Relaxed crystal structures

InSn4Te5 (R-3m), relaxed in r2SCAN+rVV10:
{"group": "R-3m", "cell": {"a": 4.444, "c": 54.664}, "sites": [["In", "3a", 0, 0, 0], ["Sn", "6c", 0, 0, 0.2003], ["Sn", "6c", 0, 0, 0.3991], ["Te", "3b", 0, 0, 0.5], ["Te", "6c", 0, 0, 0.0999], ["Te", "6c", 0, 0, 0.3002]]}

La3SnTe2 (C2/c), relaxed in r2SCAN+rVV10:
{"group": "C2/c", "cell": {"a": 7.981, "b": 13.811, "c": 7.972, "beta": 109.62}, "sites": [["La", "4c", 0.25, 0.25, 0], ["La", "8f", 0.2405, 0.0802, 0.4989], ["Sn", "4e", 0, 0.914, 0.25], ["Te", "4e", 0, 0.2525, 0.25], ["Te", "4e", 0, 0.5828, 0.25]]}

La4SnTe3 (Pm-3m), relaxed in r2SCAN+rVV10:
{"group": "Pm-3m", "cell": {"a": 6.492}, "sites": [["Sn", "1a", 0, 0, 0], ["Te", "3c", 0, 0.5, 0.5], ["La", "3d", 0.5, 0, 0], ["La", "1b", 0.5, 0.5, 0.5]]}
